Relaxed point defects in CdTiO3 (R3c)

Each is one defect in a periodic cell, named by the atoms that it adds and removes. Nearby atoms may have rearranged, and its site needn't be the most stable one. Unless it was free, the lattice is the bulk crystal's, which may come from another functional.

One interstitial H atom (Cd16HO48Ti16, charge +1), loosely relaxed in r2SCAN:
81
Lattice="-5.3549 -9.2749 0 -10.7097 0 0 -5.3549 -3.0916 -9.1079" pbc="T T T"
Ti -16.03 -3.201 -8.984
Ti -8.069 -7.75 -8.865
Ti -10.726 -3.086 -8.867
H -11.787 -10.212 -8.801
Ti -13.352 -7.75 -8.847
O -11.347 -10.723 -8.075
O -13.867 -6.153 -7.956
O -16.539 -10.809 -7.918
O -14.508 -8.909 -7.928
O -9.178 -8.9 -7.931
O -17.155 -8.108 -7.925
O -8.5 -6.17 -7.924
O -11.849 -4.28 -7.944
O -6.469 -4.257 -7.946
O -9.147 -3.498 -7.921
O -14.521 -3.424 -7.93
O -11.818 -8.053 -7.85
Cd -18.76 -10.804 -7.586
Cd -16.073 -6.186 -7.61
Cd -10.699 -6.156 -7.569
Cd -13.527 -10.853 -7.427
Ti -16.099 -9.25 -6.602
Ti -10.714 -9.21 -6.593
Ti -13.386 -4.644 -6.603
Ti -8.039 -4.644 -6.595
O -9.621 -10.478 -5.73
O -12.295 -9.656 -5.653
O -17.666 -9.632 -5.658
O -6.902 -5.832 -5.673
O -14.983 -5.007 -5.673
O -12.922 -3.073 -5.669
O -14.979 -10.451 -5.622
O -15.581 -7.71 -5.647
O -10.23 -7.707 -5.611
O -12.272 -5.809 -5.644
O -9.615 -5.015 -5.642
O -7.564 -3.09 -5.634
Cd -13.371 -7.725 -5.299
Cd -8.026 -7.715 -5.267
Cd -10.718 -3.095 -5.294
Cd -5.357 -3.092 -5.296
Ti -5.35 -6.182 -4.387
Ti -10.693 -6.186 -4.3
Ti -8.041 -1.535 -4.302
Ti -2.679 -1.547 -4.339
O -13.854 -9.244 -3.379
O -8.514 -9.25 -3.404
O -11.823 -7.36 -3.371
O -6.448 -7.354 -3.373
O -14.483 -6.524 -3.361
O -11.174 -4.614 -3.37
O -5.819 -4.644 -3.361
O -9.144 -2.721 -3.37
O -3.813 -2.721 -3.413
O -11.811 -1.93 -3.388
O -6.445 -1.912 -3.36
O -9.106 -6.537 -3.338
Cd -16.069 -9.291 -3.089
Cd -10.707 -9.262 -3.029
Cd -13.372 -4.61 -3.047
Cd -8.021 -4.623 -3.015
Ti -10.707 -3.142 -2.054
Ti -5.354 -3.04 -2.057
Ti -8.033 -7.762 -2.024
Ti -13.368 -7.741 -2.036
Cd -5.241 -6.109 -1.317
O -6.905 -8.98 -1.164
O -12.267 -8.929 -1.104
O -14.983 -8.096 -1.117
O -9.61 -8.096 -1.087
O -12.917 -6.175 -1.088
O -9.55 -4.304 -1.133
O -4.167 -4.219 -1.132
O -12.245 -3.46 -1.075
O -6.907 -3.5 -1.103
O -10.204 -1.533 -1.102
O -4.886 -1.514 -1.099
O -7.439 -6.262 -0.984
Cd -10.708 -6.175 -0.717
Cd -7.993 -1.582 -0.746
Cd -2.685 -1.574 -0.721

One interstitial H atom (Cd16HO48Ti16, charge -1), loosely relaxed in r2SCAN:
81
Lattice="-5.3549 -9.2749 0 -10.7097 0 0 -5.3549 -3.0916 -9.1079" pbc="T T T"
Ti -13.385 -7.732 -8.899
Ti -8.024 -7.748 -8.898
Ti -10.729 -3.098 -8.896
Ti -5.349 -3.079 -8.898
O -14.503 -8.924 -7.964
O -9.133 -8.928 -7.95
O -11.788 -8.103 -7.967
O -13.861 -6.166 -7.963
O -6.463 -4.281 -7.952
O -14.473 -3.451 -7.955
O -9.12 -3.464 -7.954
O -16.545 -10.82 -7.946
O -11.17 -10.811 -7.926
O -17.153 -8.115 -7.929
O -8.501 -6.179 -7.949
O -11.827 -4.275 -7.927
Cd -13.38 -10.816 -7.591
Cd -16.063 -6.195 -7.591
Cd -10.717 -6.183 -7.589
Cd -18.741 -10.823 -7.465
Ti -16.072 -9.288 -6.59
Ti -10.698 -9.277 -6.589
Ti -13.397 -4.629 -6.59
Ti -8.034 -4.639 -6.593
O -14.901 -10.48 -5.705
O -12.288 -9.633 -5.669
O -15.582 -7.731 -5.665
O -10.245 -7.676 -5.699
O -12.283 -5.831 -5.672
O -6.926 -5.848 -5.683
O -15.006 -5.037 -5.701
O -9.626 -4.987 -5.68
O -7.536 -3.085 -5.677
O -9.588 -10.422 -5.634
O -17.612 -9.671 -5.631
O -12.954 -3.102 -5.631
Cd -10.724 -3.083 -5.358
Cd -13.385 -7.732 -5.303
Cd -8.031 -7.748 -5.346
Cd -5.338 -3.082 -5.349
Ti -10.709 -6.188 -4.331
Ti -5.355 -6.185 -4.333
Ti -8.037 -1.551 -4.332
Ti -2.674 -1.549 -4.109
O -8.54 -9.076 -3.528
O -3.935 -2.862 -3.53
O -11.608 -1.984 -3.539
O -13.869 -9.262 -3.397
O -11.819 -7.387 -3.4
O -6.453 -7.374 -3.392
O -14.463 -6.55 -3.403
O -9.133 -6.508 -3.392
O -5.856 -4.666 -3.382
O -11.19 -4.641 -3.389
O -9.095 -2.746 -3.387
O -6.446 -1.907 -3.395
Cd -16.075 -9.282 -3.025
Cd -10.699 -9.284 -3.026
Cd -13.387 -4.629 -3.025
Cd -8.029 -4.639 -3.013
H -2.664 -1.554 -2.421
Ti -13.387 -7.731 -2.059
Ti -8.026 -7.722 -2.076
Ti -10.708 -3.105 -2.074
Ti -5.365 -3.089 -2.075
O -12.278 -8.928 -1.122
O -6.895 -8.838 -1.101
O -14.971 -8.086 -1.121
O -9.625 -8.117 -1.133
O -12.901 -6.181 -1.117
O -7.563 -6.157 -1.122
O -9.573 -4.287 -1.13
O -4.215 -4.281 -1.133
O -12.232 -3.523 -1.097
O -6.951 -3.473 -1.128
O -4.957 -1.558 -1.096
O -10.249 -1.518 -1.132
Cd -10.696 -6.184 -0.747
Cd -5.359 -6.174 -0.748
Cd -8.039 -1.558 -0.748
Cd -2.677 -1.547 -0.621

One interstitial H atom (Cd38HO114Ti38, atomic moments summing to 0.8 μB), relaxed in r2SCAN:
191
Lattice="0 0 -13.6619 8.0323 10.8207 4.554 13.3871 -1.5458 -4.554" pbc="T T T"
O 12.912 0.012 -17.057
Ti 13.388 1.545 -15.716
O 9.147 0.355 -14.784
O 14.502 0.352 -14.783
O 11.798 1.176 -14.783
O 13.864 3.1 -14.781
O 17.192 5.001 -14.794
Cd 10.708 3.09 -14.411
Cd 16.067 3.101 -14.417
Ti 0.004 0.007 -13.446
Ti 5.349 0 -13.442
Ti 10.71 0.005 -13.435
Ti 13.39 4.633 -13.442
O 6.941 -0.37 -12.51
O 12.301 -0.365 -12.505
O 4.877 1.561 -12.507
O 10.233 1.562 -12.502
O 15.592 1.562 -12.507
O 6.916 3.444 -12.509
O 12.276 3.445 -12.508
O 9.625 4.265 -12.511
O 14.983 4.266 -12.511
O 12.922 6.195 -12.506
O 18.269 6.191 -12.486
O 14.953 8.085 -12.505
O 20.313 8.089 -12.488
O 17.647 8.91 -12.488
Cd 2.675 1.544 -12.133
Cd 8.027 1.546 -12.134
Cd 13.39 1.547 -12.134
Cd 10.722 6.175 -12.137
Cd 16.061 6.184 -12.13
Ti 5.35 3.093 -11.164
Ti 10.708 3.094 -11.164
Ti 16.067 3.093 -11.164
Ti 13.386 7.731 -11.163
Ti 18.742 7.732 -11.13
O 3.152 0.015 -10.231
O 8.498 0.024 -10.235
O 13.863 0.015 -10.231
O 6.465 1.904 -10.23
O 11.827 1.902 -10.23
O 3.763 2.726 -10.231
O 9.119 2.729 -10.234
O 14.48 2.725 -10.231
O 5.828 4.652 -10.227
O 11.189 4.651 -10.23
O 16.54 4.655 -10.23
O 9.164 6.536 -10.237
O 14.505 6.538 -10.229
O 6.469 7.345 -10.222
O 11.803 7.363 -10.228
O 17.154 7.365 -10.215
O 13.862 9.291 -10.23
O 19.22 9.29 -10.214
Cd 0.004 0 -9.855
Cd 5.355 0.003 -9.857
Cd 10.708 0.014 -9.881
Cd 8.032 4.644 -9.858
Cd 13.389 4.639 -9.857
Cd 10.701 9.273 -9.862
Cd 16.061 9.281 -9.854
Ti 2.676 1.547 -8.886
Ti 13.389 1.546 -8.887
Ti 8.029 1.552 -8.886
Ti 5.357 6.176 -8.891
Ti 10.71 6.185 -8.889
Ti 16.061 6.185 -8.881
O 1.564 0.355 -7.954
O 6.919 0.358 -7.953
O 4.268 1.179 -7.955
O 9.617 1.202 -7.951
O 14.981 1.175 -7.955
O 7.553 3.115 -7.956
O 12.915 3.108 -7.955
O 4.242 4.992 -7.958
O 9.594 4.998 -7.953
O 6.944 5.814 -7.95
O 12.3 5.813 -7.954
O 17.654 5.813 -7.953
O 10.233 7.745 -7.955
O 12.272 9.629 -7.953
O 17.627 9.634 -7.952
O 9.623 10.45 -7.959
O 12.281 0.36 -7.949
O 14.953 4.992 -7.949
O 15.586 7.744 -7.949
Cd 5.354 3.094 -7.581
Cd 10.712 3.105 -7.583
Cd 16.066 3.089 -7.581
Cd 8.033 7.727 -7.575
Cd 13.385 7.73 -7.58
Cd 18.74 7.731 -7.582
Ti 0.001 0.001 -6.61
Ti 5.351 0.006 -6.612
Ti 10.711 0.012 -6.619
Ti 8.03 4.638 -6.608
Ti 13.386 4.636 -6.61
Ti 10.708 9.276 -6.61
Ti 16.061 9.281 -6.609
O 11.826 -1.162 -5.669
O 3.77 -0.366 -5.676
O 9.121 -0.379 -5.687
O 5.832 1.564 -5.678
O 11.178 1.575 -5.684
O 3.794 3.445 -5.677
O 9.143 3.448 -5.674
O 14.5 3.441 -5.68
O 6.443 4.27 -5.675
O 11.799 4.272 -5.675
O 17.152 4.259 -5.682
O 8.506 6.2 -5.675
O 13.859 6.198 -5.676
O 6.468 8.082 -5.661
O 11.822 8.083 -5.677
O 17.18 8.085 -5.685
O 9.121 8.906 -5.675
O 14.473 8.908 -5.676
O 19.83 8.907 -5.685
Cd 2.678 1.545 -5.301
Cd 8.034 1.542 -5.309
Cd 13.38 1.544 -5.305
Cd 5.352 6.181 -5.3
Cd 10.707 6.184 -5.303
Cd 16.053 6.178 -5.327
Ti 18.738 7.732 -4.35
Ti 5.355 3.091 -4.332
Ti 10.706 3.089 -4.335
Ti 16.06 3.088 -4.332
Ti 8.032 7.727 -4.326
Ti 13.381 7.73 -4.332
O 17.572 6.49 -3.486
O 18.251 9.365 -3.484
O 2.204 0.011 -3.396
O 7.556 0.016 -3.404
O 4.244 1.9 -3.398
O 9.594 1.897 -3.402
O 14.948 1.892 -3.403
O 6.946 2.721 -3.4
O 12.296 2.716 -3.4
O 10.235 4.65 -3.398
O 15.572 4.635 -3.394
O 4.882 4.652 -3.399
O 6.922 6.535 -3.395
O 12.27 6.537 -3.402
O 9.623 7.359 -3.396
O 14.967 7.363 -3.395
O 7.558 9.289 -3.397
O 12.91 9.293 -3.401
Cd 0 0.001 -3.024
Cd 5.353 -0.001 -3.028
Cd 10.71 0.003 -3.022
Cd 8.032 4.634 -3.026
Cd 13.376 4.633 -3.027
Cd 10.71 9.275 -3.025
Cd 16.061 9.276 -3.025
H 18.775 7.728 -2.441
Ti 2.679 1.546 -2.056
Ti 8.028 1.545 -2.056
Ti 5.354 6.183 -2.055
Ti 10.711 6.181 -2.056
Ti 16.054 6.186 -2.064
O 3.792 0.349 -1.124
O 1.091 1.177 -1.119
O 6.441 1.178 -1.124
O 3.153 3.101 -1.122
O 8.506 3.103 -1.122
O 6.471 4.991 -1.121
O 11.824 4.988 -1.122
O 9.123 5.811 -1.122
O 14.47 5.803 -1.129
O 5.829 7.746 -1.13
O 11.19 7.741 -1.126
O 16.515 7.734 -1.116
O 9.157 9.631 -1.128
O 14.5 9.633 -1.121
Cd 8.042 7.723 -0.773
Cd 13.392 7.726 -0.752
Cd 5.353 3.094 -0.748
Cd 18.74 7.73 -0.58
Ti 8.032 4.634 0.222
Ti 10.712 9.271 0.222
Ti 16.053 9.278 0.216
O 7.015 8.882 1.07
O 12.309 8.903 1.15
O 4.266 4.269 1.155
O 7.559 6.188 1.161
O 9.62 8.074 1.159
Cd 5.354 6.185 1.528
Ti 8.039 7.719 2.491
O 8.495 9.295 3.421
